Relaxed structures: Fm-3m Cu(110) on P63/mmc ScTe(10-10)

13 cells of Cu(110) on 2 of ScTe(10-10), with [3-32] along [1-210]; the film is strained by −0.4% and −3.1% in the plane and +1.4% along its normal. The learned potential PET-MAD placed the film on the substrate, for up to three pairs of terminations. DFT then relaxed up to 6 Å on each side of the interface, with the rest of the substrate held and the rest of the film rigid, and the same atoms of each slab alone.

The interface (Cu130Sc32Te32), relaxed in r2SCAN+rVV10:
194
Lattice="-8.2443 0 0 -4.1222 -13.7181 0 0 0 40.96" pbc="T T F"
Te -6.186 -3.429 6.763
Te -2.063 -3.429 6.763
Sc -8.248 -5.07 8.114
Sc -4.126 -5.07 8.114
Sc -8.249 -1.787 8.124
Sc -4.126 -1.787 8.124
Te -10.307 -13.523 8.767
Te -6.185 -13.523 8.767
Te -10.309 -7.052 8.77
Te -6.186 -7.052 8.77
Sc -8.249 -12.179 10.313
Sc -4.127 -12.179 10.313
Sc -8.248 -8.396 10.314
Sc -4.126 -8.396 10.314
Te -8.247 -3.433 10.385
Te -4.125 -3.433 10.385
Sc -6.185 -1.507 11.25
Sc -2.062 -1.507 11.25
Te -10.31 -10.289 11.255
Te -6.188 -10.289 11.255
Sc -6.185 -5.351 11.258
Sc -2.063 -5.351 11.258
Te -8.246 -6.836 12.588
Te -4.124 -6.836 12.588
Te -8.246 -0.022 12.586
Te -4.124 -0.022 12.586
Sc -10.305 -12.082 13.699
Sc -6.183 -12.082 13.699
Sc -10.305 -8.495 13.699
Sc -6.183 -8.495 13.699
Te -6.183 -3.429 13.699
Te -2.061 -3.429 13.699
Te -8.244 -10.289 14.889
Te -4.122 -10.289 14.889
Sc -8.244 -5.223 14.889
Sc -4.122 -5.223 14.889
Sc -8.244 -1.636 14.889
Sc -4.122 -1.636 14.889
Te -6.191 -13.701 16.048
Te -10.298 -13.689 16.056
Te -6.274 -7 16.107
Te -10.233 -6.948 16.126
Te -8.226 -3.331 17.232
Sc -8.208 -12.106 17.329
Sc -4.169 -12.128 17.311
Sc -4.137 -8.467 17.33
Te -4.067 -3.341 17.277
Te -10.335 -10.359 18.095
Sc -8.276 -8.163 18.117
Sc -6.123 -5.136 18.165
Sc -1.954 -5.187 18.327
Sc -6.256 -1.488 18.412
Sc -1.975 -1.509 18.403
Te -6.175 -10.315 18.498
Te -4.135 -6.541 19.597
Te -4.111 -0.203 19.808
Te -0.029 -0.034 19.912
Te -7.96 -5.809 20.126
Sc -10.147 -11.929 20.555
Te -8.668 -9.369 20.818
Sc -6.053 -8.263 20.979
Sc -6.429 -12.029 21.085
Te -3.837 -9.983 21.39
Sc -10.241 -6.808 21.443
Cu -8.111 -5.593 22.85
Cu -0.574 -1.423 22.825
Cu -9.139 -13.043 22.866
Cu -2.088 -4.524 22.916
Cu -4.326 -3.521 22.899
Cu -6.566 -2.478 22.899
Cu -2.825 -0.427 22.859
Cu -11.378 -12.003 22.997
Cu -7.545 -9.925 22.992
Cu -3.83 -7.859 23.026
Cu -5.924 -6.648 23.043
Cu -9.811 -8.892 23.087
Cu -5.36 -10.886 23.153
Cu -5.053 -13.094 24.118
Cu -7.25 -12.059 24.117
Cu -7.867 -7.728 24.126
Cu -10.073 -6.686 24.144
Cu -3.999 -5.63 24.089
Cu -6.229 -4.535 24.14
Cu -8.456 -3.494 24.102
Cu -2.449 -2.462 24.113
Cu -4.693 -1.445 24.12
Cu -6.917 -0.393 24.098
Cu -9.463 -11.011 24.223
Cu -3.432 -9.899 24.338
Cu -5.707 -8.781 24.27
Cu -8.15 -5.619 25.4
Cu -2.119 -4.573 25.446
Cu -4.339 -3.536 25.43
Cu -6.582 -2.465 25.444
Cu -0.571 -1.438 25.421
Cu -2.82 -0.405 25.449
Cu -9.155 -13.094 25.464
Cu -11.402 -12.043 25.496
Cu -5.358 -10.959 25.549
Cu -7.575 -9.902 25.455
Cu -9.748 -8.813 25.496
Cu -3.727 -7.737 25.505
Cu -5.934 -6.657 25.497
Cu -5.048 -13.083 26.73
Cu -7.266 -12.015 26.721
Cu -9.477 -10.957 26.738
Cu -7.844 -7.747 26.704
Cu -10.055 -6.682 26.725
Cu -4.027 -5.626 26.712
Cu -6.256 -4.569 26.715
Cu -8.477 -3.537 26.709
Cu -2.46 -2.489 26.714
Cu -4.699 -1.459 26.729
Cu -6.931 -0.4 26.728
Cu -3.432 -9.882 26.776
Cu -5.64 -8.812 26.754
Cu -9.149 -13.057 28.008
Cu -11.37 -12.005 28.014
Cu -5.344 -10.95 28.022
Cu -7.553 -9.878 27.985
Cu -9.76 -8.812 28
Cu -3.73 -7.749 28.014
Cu -5.949 -6.697 28.006
Cu -8.164 -5.649 27.987
Cu -2.141 -4.592 28.003
Cu -4.365 -3.545 28.008
Cu -6.594 -2.493 28.01
Cu -0.573 -1.447 28.008
Cu -2.804 -0.392 28.009
Cu -5.01 -13.044 29.289
Cu -7.23 -11.989 29.289
Cu -9.45 -10.934 29.289
Cu -3.425 -9.878 29.289
Cu -5.644 -8.823 29.289
Cu -7.864 -7.768 29.289
Cu -10.084 -6.713 29.289
Cu -4.059 -5.657 29.289
Cu -6.279 -4.602 29.289
Cu -8.498 -3.547 29.289
Cu -2.474 -2.492 29.289
Cu -4.693 -1.437 29.289
Cu -6.913 -0.381 29.289
Cu -9.133 -13.044 30.544
Cu -11.353 -11.989 30.544
Cu -5.328 -10.934 30.544
Cu -7.548 -9.878 30.544
Cu -9.767 -8.823 30.544
Cu -3.743 -7.768 30.544
Cu -5.962 -6.713 30.544
Cu -8.182 -5.657 30.544
Cu -2.157 -4.602 30.544
Cu -4.377 -3.547 30.544
Cu -6.596 -2.492 30.544
Cu -0.572 -1.437 30.544
Cu -2.791 -0.381 30.544
Cu -5.008 -13.045 31.798
Cu -7.227 -11.99 31.798
Cu -9.447 -10.935 31.798
Cu -3.422 -9.879 31.798
Cu -5.642 -8.824 31.798
Cu -7.862 -7.769 31.798
Cu -10.081 -6.714 31.798
Cu -4.056 -5.659 31.798
Cu -6.276 -4.603 31.798
Cu -8.496 -3.548 31.798
Cu -2.471 -2.493 31.798
Cu -4.691 -1.438 31.798
Cu -6.91 -0.382 31.798
Cu -9.132 -13.047 33.099
Cu -11.351 -11.992 33.099
Cu -5.327 -10.937 33.099
Cu -7.546 -9.881 33.099
Cu -9.766 -8.826 33.099
Cu -3.741 -7.771 33.099
Cu -5.961 -6.716 33.099
Cu -8.181 -5.66 33.099
Cu -2.156 -4.605 33.099
Cu -4.375 -3.55 33.099
Cu -6.595 -2.495 33.099
Cu -0.57 -1.44 33.099
Cu -2.79 -0.384 33.099
Cu -5.011 -13.048 34.264
Cu -7.23 -11.993 34.264
Cu -9.45 -10.938 34.264
Cu -3.425 -9.882 34.264
Cu -5.645 -8.827 34.264
Cu -7.864 -7.772 34.264
Cu -10.084 -6.717 34.264
Cu -4.059 -5.661 34.264
Cu -6.279 -4.606 34.264
Cu -8.498 -3.551 34.264
Cu -2.474 -2.496 34.264
Cu -4.694 -1.44 34.264
Cu -6.913 -0.385 34.264

The strained slab of Fm-3m Cu(110) alone (Cu130), relaxed in r2SCAN+rVV10:
130
Lattice="-8.2443 0 0 -4.1222 -13.7181 0 0 0 25.6" pbc="T T F"
Cu -9.135 -13.046 7.129
Cu -11.355 -11.991 7.129
Cu -5.33 -10.935 7.129
Cu -7.55 -9.88 7.129
Cu -9.769 -8.825 7.129
Cu -3.745 -7.769 7.129
Cu -5.964 -6.714 7.129
Cu -8.184 -5.659 7.129
Cu -2.159 -4.604 7.129
Cu -4.379 -3.549 7.129
Cu -6.599 -2.493 7.129
Cu -0.574 -1.438 7.129
Cu -2.793 -0.383 7.129
Cu -5.013 -13.046 8.289
Cu -7.233 -11.99 8.289
Cu -9.452 -10.935 8.289
Cu -3.428 -9.88 8.289
Cu -5.647 -8.825 8.289
Cu -7.867 -7.769 8.289
Cu -10.086 -6.714 8.289
Cu -4.062 -5.659 8.289
Cu -6.281 -4.604 8.289
Cu -8.501 -3.548 8.289
Cu -2.476 -2.493 8.289
Cu -4.696 -1.438 8.289
Cu -6.915 -0.383 8.289
Cu -9.135 -13.045 9.615
Cu -11.355 -11.99 9.615
Cu -5.33 -10.935 9.615
Cu -7.55 -9.88 9.615
Cu -9.769 -8.825 9.615
Cu -3.745 -7.769 9.615
Cu -5.964 -6.714 9.615
Cu -8.184 -5.659 9.615
Cu -2.159 -4.604 9.615
Cu -4.379 -3.548 9.615
Cu -6.598 -2.493 9.615
Cu -0.574 -1.438 9.615
Cu -2.793 -0.383 9.615
Cu -5.013 -13.045 10.87
Cu -7.233 -11.99 10.87
Cu -9.452 -10.935 10.87
Cu -3.427 -9.88 10.87
Cu -5.647 -8.824 10.87
Cu -7.867 -7.769 10.87
Cu -10.086 -6.714 10.87
Cu -4.062 -5.659 10.87
Cu -6.281 -4.603 10.87
Cu -8.501 -3.548 10.87
Cu -2.476 -2.493 10.87
Cu -4.696 -1.438 10.87
Cu -6.915 -0.383 10.87
Cu -9.135 -13.045 12.149
Cu -11.355 -11.99 12.149
Cu -5.33 -10.935 12.149
Cu -7.549 -9.88 12.149
Cu -9.769 -8.824 12.149
Cu -3.744 -7.769 12.149
Cu -5.964 -6.714 12.149
Cu -8.184 -5.659 12.149
Cu -2.159 -4.603 12.149
Cu -4.379 -3.548 12.149
Cu -6.598 -2.493 12.149
Cu -0.574 -1.438 12.149
Cu -2.793 -0.383 12.149
Cu -5.013 -13.045 13.432
Cu -7.233 -11.99 13.432
Cu -9.452 -10.935 13.432
Cu -3.427 -9.879 13.432
Cu -5.647 -8.824 13.432
Cu -7.867 -7.769 13.432
Cu -10.086 -6.714 13.432
Cu -4.062 -5.659 13.432
Cu -6.281 -4.603 13.432
Cu -8.501 -3.548 13.432
Cu -2.476 -2.493 13.432
Cu -4.696 -1.438 13.432
Cu -6.915 -0.382 13.432
Cu -9.136 -13.045 14.686
Cu -11.355 -11.99 14.686
Cu -5.331 -10.935 14.686
Cu -7.55 -9.879 14.686
Cu -9.77 -8.824 14.686
Cu -3.745 -7.769 14.686
Cu -5.965 -6.714 14.686
Cu -8.184 -5.659 14.686
Cu -2.16 -4.603 14.686
Cu -4.379 -3.548 14.686
Cu -6.599 -2.493 14.686
Cu -0.574 -1.438 14.686
Cu -2.794 -0.382 14.686
Cu -5.01 -13.046 15.94
Cu -7.23 -11.991 15.94
Cu -9.45 -10.936 15.94
Cu -3.425 -9.88 15.94
Cu -5.644 -8.825 15.94
Cu -7.864 -7.77 15.94
Cu -10.084 -6.715 15.94
Cu -4.059 -5.66 15.94
Cu -6.279 -4.604 15.94
Cu -8.498 -3.549 15.94
Cu -2.474 -2.494 15.94
Cu -4.693 -1.438 15.94
Cu -6.913 -0.383 15.94
Cu -9.134 -13.048 17.241
Cu -11.354 -11.993 17.241
Cu -5.329 -10.938 17.241
Cu -7.549 -9.882 17.241
Cu -9.769 -8.827 17.241
Cu -3.744 -7.772 17.241
Cu -5.963 -6.717 17.241
Cu -8.183 -5.661 17.241
Cu -2.158 -4.606 17.241
Cu -4.378 -3.551 17.241
Cu -6.598 -2.496 17.241
Cu -0.573 -1.44 17.241
Cu -2.793 -0.385 17.241
Cu -5.013 -13.049 18.407
Cu -7.233 -11.994 18.407
Cu -9.452 -10.939 18.407
Cu -3.428 -9.883 18.407
Cu -5.647 -8.828 18.407
Cu -7.867 -7.773 18.407
Cu -10.087 -6.718 18.407
Cu -4.062 -5.662 18.407
Cu -6.281 -4.607 18.407
Cu -8.501 -3.552 18.407
Cu -2.476 -2.497 18.407
Cu -4.696 -1.442 18.407
Cu -6.916 -0.386 18.407
